Relaxed structures from a DFT study of these cases:
- tricarbonyl(trimethylenemethane)ruthenium adsorbed on a full inhibitor layer of butylphosphonic acid (bound by BuPO3H2 → PC4H10O3* + ½ H2; 5.7 per nm²) on bare Ru(0001)
- the reaction Ru(tmm)(CO)3 → Ru(tmm)(CO)2* + CO* (Ru(tmm)(CO)3 = tricarbonyl(trimethylenemethane)ruthenium) at a full inhibitor layer of butylphosphonic acid (bound by BuPO3H2 → PC4H10O3* + ½ H2; 5.7 per nm²) on bare Ru(0001)
- the reaction [C4H11O3P]* + Ru(tmm)(CO)3 → [C4H11O3P]Ru(tmm)(CO)2* + CO (Ru(tmm)(CO)3 = tricarbonyl(trimethylenemethane)ruthenium) at a full inhibitor layer of butylphosphonic acid (bound by BuPO3H2 → PC4H10O3* + ½ H2; 5.7 per nm²) on bare Ru(0001)
- the reaction Ru(tmm)(CO)3 → C7H5O3Ru* + H* (by C-H scission; Ru(tmm)(CO)3 = tricarbonyl(trimethylenemethane)ruthenium) at a full inhibitor layer of butylphosphonic acid (bound by BuPO3H2 → PC4H10O3* + ½ H2; 5.7 per nm²) on bare Ru(0001)
- tricarbonyl(trimethylenemethane)ruthenium adsorbed on a full inhibitor layer of butylphosphonic acid (bound by BuPO3H2 → PC4H10O3* + ½ H2; 5.7 per nm²), less one molecule per cell, on bare Ru(0001)
- the reaction Ru(tmm)(CO)3 → C7H5O3Ru* + H* (by C-H scission; Ru(tmm)(CO)3 = tricarbonyl(trimethylenemethane)ruthenium) at a full inhibitor layer of butylphosphonic acid (bound by BuPO3H2 → PC4H10O3* + ½ H2; 5.7 per nm²), less one molecule per cell, on bare Ru(0001)
- the reaction Ru(tmm)(CO)3 → Ru(tmm)(CO)2* + CO* (Ru(tmm)(CO)3 = tricarbonyl(trimethylenemethane)ruthenium) at a full inhibitor layer of butylphosphonic acid (bound by BuPO3H2 → PC4H10O3* + ½ H2; 5.7 per nm²), less one molecule per cell, on bare Ru(0001)
- the reaction [C4H11O3P]* + Ru(tmm)(CO)3 → [C4H11O3P]Ru(tmm)(CO)2* + CO (Ru(tmm)(CO)3 = tricarbonyl(trimethylenemethane)ruthenium) at a full inhibitor layer of butylphosphonic acid (bound by BuPO3H2 → PC4H10O3* + ½ H2; 5.7 per nm²), less one molecule per cell, on bare Ru(0001)

They can include metastable forms and reference structures, such as a clean host or a free molecule. Learned potentials proposed many of the starting structures, and made any amorphous part.

A slab (C39H86O27P8Ru101), relaxed in r2SCAN+rVV10 with the first 50 atoms held:
261
Lattice="13.485 0 0 -6.7425 11.6784 0 0 0 32.5" pbc="T T F"
Ru 0 1.557 6
Ru 2.697 1.557 6
Ru 5.394 1.557 6
Ru 8.091 1.557 6
Ru 10.788 1.557 6
Ru -1.349 3.893 6
Ru 1.348 3.893 6
Ru 4.045 3.893 6
Ru 6.742 3.893 6
Ru 9.439 3.893 6
Ru -2.697 6.229 6
Ru 0 6.229 6
Ru 2.697 6.229 6
Ru 5.394 6.229 6
Ru 8.091 6.229 6
Ru -4.046 8.564 6
Ru -1.349 8.564 6
Ru 1.348 8.564 6
Ru 4.045 8.564 6
Ru 6.742 8.564 6
Ru -5.394 10.9 6
Ru -2.697 10.9 6
Ru 0 10.9 6
Ru 2.697 10.9 6
Ru 5.394 10.9 6
Ru 1.348 0.779 8.126
Ru 4.045 0.779 8.126
Ru 6.742 0.779 8.126
Ru 9.439 0.779 8.126
Ru 12.136 0.779 8.126
Ru 0 3.114 8.126
Ru 2.697 3.114 8.126
Ru 5.394 3.114 8.126
Ru 8.091 3.114 8.126
Ru 10.788 3.114 8.126
Ru -1.349 5.45 8.126
Ru 1.348 5.45 8.126
Ru 4.045 5.45 8.126
Ru 6.742 5.45 8.126
Ru 9.439 5.45 8.126
Ru -2.697 7.786 8.126
Ru 0 7.786 8.126
Ru 2.697 7.786 8.126
Ru 5.394 7.786 8.126
Ru 8.091 7.786 8.126
Ru -4.046 10.121 8.126
Ru -1.349 10.121 8.126
Ru 1.348 10.121 8.126
Ru 4.045 10.121 8.126
Ru 6.742 10.121 8.126
Ru 0 1.563 10.248
Ru 2.702 1.56 10.25
Ru 5.405 1.554 10.249
Ru 10.776 1.552 10.24
Ru 0.001 6.226 10.238
Ru 8.097 1.558 10.265
Ru -1.354 3.892 10.254
Ru 1.342 3.898 10.257
Ru 4.047 3.892 10.258
Ru 6.748 3.897 10.265
Ru 9.434 3.899 10.256
Ru -2.703 6.223 10.252
Ru 2.697 6.224 10.262
Ru 5.398 6.229 10.254
Ru 8.091 6.235 10.251
Ru -4.055 8.564 10.261
Ru -1.349 8.564 10.253
Ru 1.351 8.56 10.277
Ru 4.046 8.569 10.256
Ru 6.743 8.569 10.266
Ru -5.397 10.898 10.264
Ru -2.691 10.896 10.255
Ru 0.02 10.886 10.277
Ru 2.695 10.887 10.284
Ru 5.394 10.899 10.265
Ru 1.361 0.798 12.28
Ru 4.063 0.788 12.268
Ru 6.752 0.764 12.288
Ru 9.435 0.768 12.31
Ru 12.116 0.821 12.262
Ru -0.031 3.119 12.292
Ru 2.681 3.114 12.279
Ru 5.395 3.109 12.282
Ru 8.117 3.133 12.307
Ru 10.773 3.151 12.269
Ru -1.39 5.431 12.266
Ru 4.055 5.446 12.298
Ru 9.468 5.438 12.272
Ru 1.323 5.465 12.294
Ru 6.757 5.459 12.309
Ru -0.037 7.748 12.282
Ru -2.723 7.76 12.281
Ru 2.74 7.769 12.291
Ru 5.396 7.789 12.257
Ru 8.075 7.793 12.318
Ru -4.042 10.131 12.29
Ru -1.328 10.117 12.291
Ru 4.072 10.112 12.325
Ru 6.741 10.137 12.324
Ru 1.37 10.059 12.365
O 11.983 0.924 14.317
O 9.276 0.708 14.447
O 4.073 0.806 14.362
O 5.373 3.145 14.413
O 8.232 3.062 14.443
O -0.056 3.171 14.435
O -0.394 7.562 14.362
O 8.086 7.971 14.434
O -1.259 10.011 14.39
O -3.976 10.239 14.444
O 1.546 0.708 14.518
O 6.789 0.936 14.521
O 2.494 3.3 14.53
O 1.178 5.425 14.457
O 6.646 5.365 14.454
O 3.203 7.689 14.504
O -2.781 7.954 14.544
O 4.293 10.16 14.491
H 3.185 4.04 14.609
O 4.111 5.291 14.591
H -3.498 8.638 14.636
O 6.707 10.577 14.605
H -5.955 11.563 14.605
H 6.024 1.556 14.658
H 3.521 6.764 14.748
O 1.517 9.521 14.655
P 2.919 0.006 14.906
P 8.196 1.632 14.94
P 1.091 3.984 14.949
P -1.343 8.6 14.913
P 5.309 11.218 14.922
P 5.446 4.568 14.961
H 5.492 8.648 15.046
H 1.099 6.656 15.481
P 2.207 8.487 15.472
H 7.532 5.789 15.703
O 5.837 7.958 15.658
P 7.417 7.839 15.75
O 1.411 7.323 16.167
O 7.715 6.459 16.432
H 7.698 9.974 16.607
C 3.018 0.021 16.701
C 8.136 1.673 16.738
C 1.178 4.004 16.739
C -1.33 8.678 16.718
C 5.135 11.486 16.699
H 10.811 0.03 16.81
H -0.984 1.867 16.849
H 3.275 2.159 16.828
H 8.864 3.695 16.843
C 5.563 4.39 16.758
H 4.088 8.998 16.793
H 2.867 10.25 16.815
H -1.077 10.822 16.788
H -0.249 5.64 16.89
C 3.021 9.177 16.913
H 7.093 1.87 17.012
H 5.078 3.44 16.989
H 6.628 4.242 16.963
H 2.156 4.452 16.954
H -2.375 8.608 17.041
C 7.948 8.991 17
H -3.186 10.802 17.012
H 8.37 0.671 17.112
H 1.221 2.968 17.087
H -0.833 7.78 17.092
H -4.448 8.925 17.062
H 0.381 9.944 17.093
H -4.742 11.586 17.077
H 4.726 1.243 17.161
H 10.09 2.498 17.154
H 5.124 6.475 17.213
H 5.312 10.544 17.223
C 3.643 1.258 17.328
C 9.039 2.741 17.35
C -0.691 9.937 17.304
H 0.239 0.729 17.376
C 12.646 0.927 17.391
C 0.094 4.787 17.482
H -0.788 4.155 17.631
C 5.01 5.491 17.668
H 3.931 5.342 17.802
C 2.577 8.696 18.291
H 6.224 8.733 18.27
H 2.883 7.657 18.439
H 1.487 8.706 18.383
C 7.316 8.767 18.37
H 1.468 5.978 18.588
C 12.143 1.025 18.835
C 3.321 1.305 18.817
H 11.1 1.359 18.808
C 8.8 2.909 18.845
C 0.653 5.282 18.813
H 7.617 7.792 18.762
C -0.942 10.039 18.804
H 6.127 0.499 18.943
H 2.232 1.315 18.929
H 9.477 4.962 18.923
H 6.745 5.781 18.884
H 7.739 3.136 19.008
C 5.704 5.474 19.029
H -2.025 10.059 18.983
H -6.07 10.835 18.958
H 3.58 3.435 19.107
H -0.825 6.818 19.196
H 2.962 10.625 19.164
H 12.113 0.018 19.265
H 3.658 0.375 19.288
H -0.442 2.933 19.344
H 10.721 3.779 19.316
H 1.109 4.44 19.348
H -0.582 9.129 19.3
H 4.28 9.495 19.325
H 8.987 1.96 19.363
C 9.661 4.015 19.435
H 5.741 4.449 19.405
C 3.189 9.572 19.378
C 7.699 9.859 19.363
H 0.795 11.212 19.357
C -0.293 11.26 19.439
C 3.918 2.493 19.547
H 5.009 2.474 19.491
H -4.694 9.887 19.464
C -0.367 5.967 19.704
H 4.973 7.395 19.72
C -0.54 1.929 19.756
O -3.378 7.517 19.754
H 0.467 1.538 19.922
H -1.175 5.288 19.992
C 5.022 6.358 20.059
H 3.996 6.021 20.238
H 9.468 4.162 20.501
H -0.548 11.347 20.499
H 3.64 2.495 20.603
H 0.107 6.333 20.618
H -1.021 2.018 20.733
H 5.961 9.705 20.651
C 7.05 9.657 20.724
C -3.192 7.929 20.806
C 2.703 9.215 20.773
H 1.625 9.372 20.85
H 5.548 6.348 21.016
H 2.905 8.167 21.006
H 7.3 8.676 21.133
H 7.366 10.416 21.441
H 3.183 9.828 21.539
H -0.202 8.21 21.672
O -3.482 11.536 21.955
C -3.277 10.43 22.171
C -0.649 8.794 22.465
H -1.32 6.215 22.592
Ru -2.876 8.605 22.568
H -0.286 9.809 22.572
C -4.577 8.121 23.295
C -1.743 6.843 23.366
C -1.149 8.118 23.621
O 7.915 7.817 23.777
H -2.244 6.33 24.178
C -1.864 8.948 24.539
H -1.532 9.968 24.688
H -2.371 8.484 25.377

A slab (C39H86O27P8Ru101), relaxed in r2SCAN+rVV10 with the first 50 atoms held:
261
Lattice="13.485 0 0 -6.7425 11.6784 0 0 0 32.5" pbc="T T F"
Ru 0 1.557 6
Ru 2.697 1.557 6
Ru 5.394 1.557 6
Ru 8.091 1.557 6
Ru 10.788 1.557 6
Ru -1.349 3.893 6
Ru 1.348 3.893 6
Ru 4.045 3.893 6
Ru 6.742 3.893 6
Ru 9.439 3.893 6
Ru -2.697 6.229 6
Ru 0 6.229 6
Ru 2.697 6.229 6
Ru 5.394 6.229 6
Ru 8.091 6.229 6
Ru -4.046 8.564 6
Ru -1.349 8.564 6
Ru 1.348 8.564 6
Ru 4.045 8.564 6
Ru 6.742 8.564 6
Ru -5.394 10.9 6
Ru -2.697 10.9 6
Ru 0 10.9 6
Ru 2.697 10.9 6
Ru 5.394 10.9 6
Ru 1.348 0.779 8.126
Ru 4.045 0.779 8.126
Ru 6.742 0.779 8.126
Ru 9.439 0.779 8.126
Ru 12.136 0.779 8.126
Ru 0 3.114 8.126
Ru 2.697 3.114 8.126
Ru 5.394 3.114 8.126
Ru 8.091 3.114 8.126
Ru 10.788 3.114 8.126
Ru -1.349 5.45 8.126
Ru 1.348 5.45 8.126
Ru 4.045 5.45 8.126
Ru 6.742 5.45 8.126
Ru 9.439 5.45 8.126
Ru -2.697 7.786 8.126
Ru 0 7.786 8.126
Ru 2.697 7.786 8.126
Ru 5.394 7.786 8.126
Ru 8.091 7.786 8.126
Ru -4.046 10.121 8.126
Ru -1.349 10.121 8.126
Ru 1.348 10.121 8.126
Ru 4.045 10.121 8.126
Ru 6.742 10.121 8.126
Ru 5.403 1.549 10.245
Ru -1.34 3.895 10.237
Ru 4.043 3.896 10.247
Ru 6.739 3.897 10.248
Ru 9.445 3.908 10.215
Ru -2.7 6.215 10.226
Ru 0.014 6.238 10.243
Ru 5.397 6.237 10.249
Ru 8.096 1.545 10.267
Ru 10.779 1.55 10.265
Ru 0 1.566 10.259
Ru 2.698 1.554 10.25
Ru 1.342 3.898 10.252
Ru 2.692 6.227 10.253
Ru 8.09 6.234 10.259
Ru -4.063 8.564 10.252
Ru -1.344 8.57 10.251
Ru 1.343 8.569 10.28
Ru 4.047 8.572 10.258
Ru 6.74 8.569 10.268
Ru -5.395 10.895 10.266
Ru -2.688 10.888 10.264
Ru 0.014 10.889 10.287
Ru 2.699 10.89 10.298
Ru 5.395 10.898 10.273
Ru -2.735 7.741 12.232
Ru 1.361 0.79 12.29
Ru 4.061 0.781 12.268
Ru 6.741 0.784 12.295
Ru 12.171 0.787 12.302
Ru -0.023 3.128 12.308
Ru 2.681 3.113 12.27
Ru 5.382 3.105 12.259
Ru 8.104 3.122 12.264
Ru 10.766 3.194 12.315
Ru -1.344 5.443 12.256
Ru 6.739 5.443 12.311
Ru 9.433 5.435 12.321
Ru 1.34 5.459 12.297
Ru 4.053 5.464 12.279
Ru -0.04 7.749 12.296
Ru 2.723 7.779 12.282
Ru 5.406 7.783 12.26
Ru 8.066 7.776 12.337
Ru -4.034 10.119 12.292
Ru -1.329 10.1 12.322
Ru 4.082 10.101 12.334
Ru 6.758 10.124 12.325
Ru 9.356 0.738 12.39
Ru 1.371 10.076 12.37
H 10.712 1.671 13.115
C 9.48 3.958 13.771
H 8.47 3.407 14.043
O 4.119 0.783 14.407
O 12.185 0.773 14.368
O 0.056 3.228 14.409
O 2.583 3.158 14.406
O 5.06 3.187 14.434
O 1.356 5.403 14.406
O -0.502 7.444 14.42
O -2.857 7.816 14.368
O -3.901 10.191 14.423
O 6.65 0.893 14.49
H 4.041 3.006 14.522
O 6.642 5.111 14.514
O 4.116 5.523 14.478
O 3.038 7.748 14.474
O -1.278 9.896 14.531
O 4.349 10.088 14.522
O 1.615 0.632 14.65
O 9.096 0.738 14.602
O 8.113 7.931 14.569
H -3.749 8.203 14.592
O 1.533 9.709 14.601
O 6.803 10.384 14.611
H 3.369 6.825 14.728
H -5.818 11.511 14.668
H 5.687 0.892 14.758
P 1.324 3.946 14.873
P -1.507 8.472 14.945
C 10.222 4.045 15.024
P 5.265 4.671 14.977
H 5.32 8.666 14.983
P 5.447 11.063 14.959
P -3.743 11.595 14.961
H 10.785 1.978 15.32
P 7.917 1.169 15.429
H 0.56 7.271 15.45
P 2.16 8.653 15.444
H 9.529 6.035 15.459
O 5.698 7.893 15.482
C 10.865 2.97 15.734
H 7.287 5.726 15.71
C 10.155 5.225 15.798
P 7.24 7.809 15.781
O 7.896 2.617 15.918
H -1.635 3.198 16.13
O 1.182 7.665 16.152
H -2.419 5.517 16.308
H -0.098 1.398 16.422
O 7.407 6.409 16.454
H 0.548 10.849 16.518
C 1.376 3.895 16.684
C 5.144 4.384 16.743
C -1.919 8.273 16.691
H -2.944 8.661 16.692
H 3.29 10.23 16.75
C -3.434 11.443 16.725
C 5.366 11.399 16.738
H 4.486 3.509 16.798
H -2.025 7.195 16.817
H 4.066 8.666 16.841
H -2.417 11.036 16.756
C 7.684 0.123 16.879
H 11.153 0.238 16.883
H 1.006 2.904 16.947
C 3.1 9.173 16.888
H 7.612 9.872 16.895
H 2.432 3.913 16.965
H 6.127 4.017 17.055
H -4.081 10.646 17.087
H 0.694 0.056 17.211
C -0.236 0.63 17.186
Ru 9.383 3.572 17.222
H -0.415 5.017 17.166
H 1.066 5.936 17.239
C 7.699 8.829 17.178
H 3.645 5.833 17.309
H -4.723 8.606 17.312
H 5.331 10.48 17.319
H 1.947 11.598 17.256
H 2.266 1.508 17.454
H 4.005 1.67 17.484
C 0.636 4.967 17.479
H 5.779 0.667 17.75
C 3.187 0.965 17.657
C 4.608 5.454 17.678
H 5.286 6.305 17.709
H -0.984 9.89 17.786
C -1.209 8.829 17.913
C 6.84 0.737 18.001
H 7.052 1.808 18.068
H -0.262 8.311 18.059
C 2.441 8.907 18.239
C 8.097 4.558 18.324
H 1.451 9.363 18.272
C 9.543 2.087 18.401
C 10.572 4.355 18.372
H 2.289 7.833 18.36
C -0.44 1.285 18.546
H 12.19 1.966 18.486
H 6.539 7.505 18.458
C 6.954 8.513 18.485
H 6.111 9.198 18.593
H 0.427 1.918 18.744
H 3.686 4.058 19.001
C 0.727 4.749 18.991
H -3.049 9.184 18.951
C 3.193 0.482 19.106
C 4.432 4.855 19.069
H -2.443 7.556 19.102
C -2.134 8.608 19.114
H 1.747 4.441 19.239
O -2.29 4.818 19.219
O 7.631 5.181 19.166
H 3.445 10.518 19.228
H -4.358 11.43 19.215
O 9.864 1.407 19.272
H 0.081 3.923 19.295
H -2.623 11.603 19.291
C 7.105 0.088 19.358
H 5.362 4.366 19.372
H 4.257 8.972 19.385
C 3.272 9.45 19.393
H -0.127 10.795 19.407
H 1.428 11.56 19.447
H -0.626 6.344 19.562
H 1.063 6.808 19.585
H 8.634 7.864 19.645
H 5.245 11.377 19.594
C 12.869 0.328 19.713
C 7.842 8.615 19.72
H -5.141 9.588 19.734
C 0.375 5.99 19.798
H 3.084 6.356 19.835
H -6.491 11.349 19.814
H 2.093 2.122 20.009
H 3.841 2.29 20.121
C 4.016 5.868 20.118
C 3.023 1.57 20.154
H 4.773 6.646 20.232
C 6.674 0.948 20.536
H 5.605 1.163 20.513
H 7.202 1.906 20.529
C -1.576 8.939 20.492
H -0.582 8.509 20.636
H 12.755 0.872 20.653
H -1.503 10.014 20.661
C 2.627 9.249 20.758
H 1.638 9.711 20.8
H 0.413 5.794 20.872
H 2.506 8.189 20.991
C 7.069 8.418 21.014
H 3.863 5.401 21.094
H 6.645 7.413 21.064
H 6.247 9.135 21.097
H 3.001 1.142 21.159
H -2.226 8.533 21.27
H 6.893 0.457 21.487
H 3.235 9.694 21.549
H 7.714 8.548 21.885

A slab (C39H86O27P8Ru101), relaxed in r2SCAN+rVV10 with the first 50 atoms held:
261
Lattice="13.485 0 0 -6.7425 11.6784 0 0 0 32.5" pbc="T T F"
Ru 0 1.557 6
Ru 2.697 1.557 6
Ru 5.394 1.557 6
Ru 8.091 1.557 6
Ru 10.788 1.557 6
Ru -1.349 3.893 6
Ru 1.348 3.893 6
Ru 4.045 3.893 6
Ru 6.742 3.893 6
Ru 9.439 3.893 6
Ru -2.697 6.229 6
Ru 0 6.229 6
Ru 2.697 6.229 6
Ru 5.394 6.229 6
Ru 8.091 6.229 6
Ru -4.046 8.564 6
Ru -1.349 8.564 6
Ru 1.348 8.564 6
Ru 4.045 8.564 6
Ru 6.742 8.564 6
Ru -5.394 10.9 6
Ru -2.697 10.9 6
Ru 0 10.9 6
Ru 2.697 10.9 6
Ru 5.394 10.9 6
Ru 1.348 0.779 8.126
Ru 4.045 0.779 8.126
Ru 6.742 0.779 8.126
Ru 9.439 0.779 8.126
Ru 12.136 0.779 8.126
Ru 0 3.114 8.126
Ru 2.697 3.114 8.126
Ru 5.394 3.114 8.126
Ru 8.091 3.114 8.126
Ru 10.788 3.114 8.126
Ru -1.349 5.45 8.126
Ru 1.348 5.45 8.126
Ru 4.045 5.45 8.126
Ru 6.742 5.45 8.126
Ru 9.439 5.45 8.126
Ru -2.697 7.786 8.126
Ru 0 7.786 8.126
Ru 2.697 7.786 8.126
Ru 5.394 7.786 8.126
Ru 8.091 7.786 8.126
Ru -4.046 10.121 8.126
Ru -1.349 10.121 8.126
Ru 1.348 10.121 8.126
Ru 4.045 10.121 8.126
Ru 6.742 10.121 8.126
Ru 5.406 1.544 10.243
Ru 10.773 1.55 10.248
Ru -1.34 3.891 10.249
Ru 4.045 3.892 10.245
Ru 6.738 3.901 10.246
Ru 9.449 3.909 10.213
Ru -2.704 6.22 10.224
Ru 0.014 6.238 10.237
Ru 8.094 1.539 10.268
Ru 0.004 1.563 10.259
Ru 2.7 1.554 10.253
Ru 1.341 3.894 10.256
Ru 2.697 6.229 10.253
Ru 5.396 6.237 10.252
Ru 8.091 6.235 10.262
Ru -4.062 8.564 10.253
Ru -1.344 8.571 10.253
Ru 1.347 8.569 10.284
Ru 4.045 8.571 10.264
Ru 6.741 8.565 10.268
Ru -5.397 10.901 10.262
Ru -2.686 10.888 10.262
Ru 0.018 10.888 10.299
Ru 2.694 10.889 10.299
Ru 5.39 10.897 10.264
Ru 1.363 0.79 12.3
Ru 4.071 0.772 12.264
Ru 6.755 0.782 12.311
Ru 12.117 0.815 12.258
Ru 0.005 3.099 12.341
Ru 2.691 3.12 12.271
Ru 5.391 3.105 12.251
Ru 8.108 3.128 12.254
Ru 10.722 3.112 12.32
Ru 4.056 5.445 12.281
Ru 9.438 5.447 12.318
Ru -1.349 5.493 12.268
Ru 1.342 5.452 12.282
Ru 6.738 5.45 12.32
Ru -2.732 7.749 12.25
Ru -0.035 7.749 12.292
Ru 2.728 7.775 12.295
Ru 5.401 7.79 12.265
Ru 8.068 7.782 12.341
Ru -4.048 10.125 12.281
Ru -1.324 10.106 12.329
Ru 4.075 10.112 12.332
Ru 6.746 10.127 12.306
Ru 9.411 0.772 12.358
Ru 1.37 10.073 12.384
H -1.49 3.955 13.2
C 9.476 3.942 13.758
H 8.431 3.495 14.048
O 4.149 0.72 14.332
O 12.028 0.88 14.314
O 5.289 3.11 14.329
O 1.333 5.392 14.386
O 4.11 5.381 14.441
O -0.459 7.446 14.413
O -2.841 7.931 14.415
O -3.978 10.189 14.414
O 6.721 1.046 14.547
O 2.525 3.145 14.52
O 6.632 5.209 14.517
O 3.088 7.67 14.508
O 8.006 7.969 14.533
H -3.543 8.635 14.543
O -1.238 9.92 14.544
O 9.214 0.777 14.565
H 6.068 1.82 14.64
H 2.251 2.177 14.633
O 0.042 3.167 14.555
O 4.34 10.132 14.559
O 1.687 0.714 14.681
H 3.452 6.743 14.72
O 1.544 9.587 14.729
O 6.741 10.54 14.654
H -6.033 11.283 14.689
P 5.304 4.531 14.905
P -3.726 11.604 14.937
P 1.224 4.003 14.964
C 10.158 4.187 15.035
P -1.427 8.49 14.959
H 5.241 8.762 15.017
P 5.321 11.214 14.977
H 9.232 6.096 15.281
P 8.053 1.217 15.413
H 10.964 2.221 15.356
H 0.656 7.077 15.507
O 5.631 7.988 15.508
P 2.194 8.51 15.525
C 9.924 5.392 15.712
H 7.163 5.807 15.715
C 10.916 3.217 15.769
P 7.176 7.873 15.768
O 8.019 2.659 15.928
H -1.637 3.56 16.198
O 1.259 7.449 16.215
H -2.748 5.831 16.272
H -0.185 1.605 16.386
O 7.32 6.491 16.473
H 0.724 10.88 16.478
H 4.363 3.447 16.664
C 1.462 4.129 16.738
C 5.143 4.217 16.666
C -1.76 8.235 16.725
H -2.299 11.089 16.657
C -3.342 11.416 16.687
C 5.29 11.583 16.742
H 2.385 4.712 16.802
H -2.842 8.408 16.768
H 7.652 9.961 16.837
H 3.404 10.053 16.801
C 7.851 0.153 16.852
H 11.075 0.409 16.912
H -1.643 7.157 16.858
H 6.064 3.698 16.954
H 4.07 8.443 16.965
C 3.14 9.015 16.974
H -3.918 10.565 17.049
H 0.635 0.238 17.101
C -0.29 0.82 17.14
H 1.711 3.127 17.094
C 7.68 8.917 17.136
Ru 9.354 3.695 17.226
H 0.016 5.677 17.228
H 2.115 11.634 17.233
H 3.911 5.872 17.34
H -4.755 8.646 17.285
H 5.286 10.662 17.324
H 2.259 1.372 17.513
H 3.986 1.669 17.474
H 5.93 0.676 17.697
C 3.232 0.9 17.659
C 0.419 4.758 17.661
C 4.776 5.289 17.681
H -0.981 9.992 17.734
H -0.416 4.071 17.808
H 5.592 5.997 17.794
C -1.124 8.927 17.921
C 6.988 0.757 17.965
H 7.183 1.83 18.034
H -0.142 8.496 18.107
C 7.998 4.562 18.336
C 10.462 4.683 18.304
C 2.447 8.861 18.326
H 1.537 9.461 18.348
C 9.631 2.254 18.43
H 6.359 7.722 18.397
C 6.901 8.67 18.44
C -0.417 1.448 18.524
H 12.198 2.108 18.539
H 2.137 7.823 18.475
H 6.146 9.448 18.563
H 0.449 2.1 18.677
H 1.964 5.704 18.75
H 3.563 4.015 18.893
H -2.99 9.207 18.937
C 4.465 4.618 19.014
C 1.106 5.072 18.989
C 3.33 0.393 19.096
O -2.437 5.317 19.061
C -2.042 8.696 19.127
H 5.266 3.909 19.247
O 7.49 5.132 19.19
H -2.283 7.631 19.155
H -4.132 11.253 19.211
H -2.427 11.617 19.242
C 7.243 0.126 19.333
O 9.943 1.572 19.301
H 3.638 10.343 19.327
H 1.526 4.143 19.391
H 0.021 10.828 19.388
H 1.569 11.613 19.442
H 4.268 8.71 19.457
C 3.344 9.297 19.477
H 8.481 7.802 19.607
H 5.355 11.508 19.604
C 12.987 0.458 19.674
H -0.208 6.648 19.69
C 7.795 8.655 19.675
H -5.06 9.55 19.679
H -6.367 11.48 19.685
H 3.586 6.378 19.936
H 2.071 1.863 20.076
H 3.789 2.25 20.13
C 0.285 5.752 20.07
C 3.07 1.432 20.175
C 4.303 5.588 20.172
H 5.716 1.234 20.418
H 5.256 6.068 20.4
C 6.78 1.002 20.488
H 7.322 1.952 20.493
H -0.487 5.098 20.473
C -1.515 9.105 20.496
H -0.541 0.972 20.637
H -1.49 10.187 20.63
H -0.504 8.726 20.667
C 2.675 9.146 20.836
H 0.933 6.051 20.898
H 1.779 9.766 20.906
H 6.383 7.698 21.014
H 2.373 8.11 21.009
C 7.005 8.593 20.973
H 3.957 5.084 21.077
H 6.345 9.459 21.069
H 3.137 0.984 21.169
H -2.155 8.696 21.282
H 6.952 0.517 21.451
H 3.348 9.436 21.646
H 7.667 8.578 21.841
